Relaxed structures from a DFT study of gaseous SiMe2(NHSiMe3); name: dimethyl(trimethylsilylamido)silicon

They can include metastable forms and fragments. An ion may have rearranged or come apart. Learned potentials proposed many of the starting structures.

The neutral form of SiMe2(NHSiMe3) (5 C, 16 H, 1 N and 2 Si atoms, doublet), relaxed in ωB97X-D3(BJ):
24
pbc="F F F"
Si -0.065 0.024 -1.957
C 1.169 0.756 -3.175
H 0.686 0.977 -4.139
H 1.589 1.694 -2.773
H 2.003 0.063 -3.37
C -1.437 1.263 -1.605
H -1.012 2.198 -1.202
H -2.171 0.878 -0.881
H -1.978 1.502 -2.534
C 1.454 -1.404 2.136
Si 0.13 -0.551 1.126
C -0.283 1.1 1.903
C -1.417 -1.603 1.079
N 0.766 -0.337 -0.481
H 1.113 -1.559 3.172
H 2.377 -0.803 2.176
H 1.705 -2.391 1.715
H 0.607 1.748 1.945
H -0.657 0.965 2.931
H -1.059 1.632 1.33
H -1.199 -2.601 0.668
H -2.198 -1.147 0.45
H -1.836 -1.731 2.091
H 1.713 -0.672 -0.603

The cation of SiMe2(NHSiMe3) (5 C, 16 H, 1 N and 2 Si atoms, charge +1, singlet), relaxed in ωB97X-D3(BJ):
24
pbc="F F F"
Si 0.262 0.551 -1.695
C 1.359 0.988 -3.092
H 1.08 0.401 -3.983
H 1.216 2.052 -3.351
H 2.421 0.817 -2.865
C -1.552 0.605 -1.91
H -2.086 0.697 -0.954
H -1.886 -0.324 -2.405
H -1.83 1.443 -2.568
C 1.5 -0.949 2.385
Si 0.096 -0.408 1.303
C -0.794 1.078 1.972
C -1.064 -1.798 0.886
N 0.899 0.1 -0.253
H 1.11 -1.275 3.363
H 2.211 -0.129 2.575
H 2.05 -1.798 1.951
H -0.097 1.908 2.167
H -1.279 0.82 2.928
H -1.584 1.443 1.298
H -0.528 -2.645 0.429
H -1.876 -1.493 0.208
H -1.539 -2.166 1.809
H 1.914 0.083 -0.197

The anion of SiMe2(NHSiMe3) (5 C, 16 H, 1 N and 2 Si atoms, charge -1, singlet), relaxed in ωB97X-D3(BJ):
24
pbc="F F F"
Si -1.082 0.883 1.259
C -0.15 2.496 1.819
H 0.1 3.129 0.949
H 0.795 2.26 2.352
H -0.779 3.1 2.5
C -1.07 -0.002 2.99
H -1.724 0.527 3.708
H -0.049 -0.038 3.425
H -1.439 -1.04 2.906
C 0 0.741 -2.407
Si 0.286 -0.595 -1.109
C -1.05 -1.895 -1.378
C 1.953 -1.404 -1.499
N 0.311 0.002 0.48
H -0.949 1.257 -2.186
H 0.806 1.493 -2.373
H -0.05 0.325 -3.428
H -0.88 -2.766 -0.724
H -1.087 -2.241 -2.425
H -2.027 -1.461 -1.111
H 2.158 -2.237 -0.806
H 1.968 -1.806 -2.527
H 2.776 -0.675 -1.409
H 1.181 -0.055 0.996
